Relaxed surfaces of RbBiSb (C2/m)

Miller indices refer to the conventional cell with roughly a = 16.0 Å, b = 4.3 Å, c = 7.5 Å, beta = 100.0°. A slab's termination, or an adsorbate's site, needn't be the most stable one. Unless it was free, the lattice is the bulk crystal's, which may come from another functional.

A (100) slab (4 Bi, 4 Rb and 4 Sb atoms), relaxed in r2SCAN with the first 4 atoms held:
12
Lattice="4.3522 0 0 0 7.535 0 0 0 28.9164" pbc="T T F"
Rb 0 3.311 12.914
Sb 0 7.031 13.059
Sb 2.176 4.131 15.857
Rb 2.176 0.317 16.003
Sb 0 5.058 7.928
Rb 0 1.299 8.274
Bi 2.176 4.718 9.869
Bi 2.176 7.498 11.163
Bi 0 3.664 17.753
Bi 0 6.444 19.047
Rb 2.176 2.328 20.642
Sb 2.176 6.104 20.988

A (310) slab (10 Bi, 10 Rb and 10 Sb atoms), relaxed in r2SCAN with the first 12 atoms held:
30
Lattice="7.535 0 0 -1.3026 10.2538 0 0 0 32.5775" pbc="T T F"
Bi 4.869 1.419 14.18
Rb 3.311 5.184 14.466
Sb -0.504 5.297 14.559
Sb 4.131 8.84 14.662
Rb 0.317 8.952 14.755
Bi 0.061 2.463 15.042
Bi 3.566 8.902 17.536
Rb 3.311 2.413 17.823
Sb 7.031 2.526 17.915
Sb 4.131 6.069 18.018
Rb 0.317 6.181 18.111
Bi -1.242 9.946 18.398
Rb 2.317 5.452 7.957
Sb 5.991 4.304 8.067
Bi 6.432 7.145 8.196
Rb 1.344 1.233 10.555
Sb 0.43 7.593 10.65
Bi 5.019 4.206 10.817
Rb 4.176 8.033 11.156
Sb 5.16 1.354 11.283
Bi 0.269 4.899 11.76
Bi 3.358 6.467 20.818
Sb 6.003 10.011 21.294
Rb 6.987 3.332 21.422
Bi 6.143 7.159 21.761
Sb 3.197 3.772 21.927
Rb 2.283 10.133 22.023
Bi 4.73 4.22 24.382
Sb 5.171 7.061 24.511
Rb 1.311 5.914 24.62
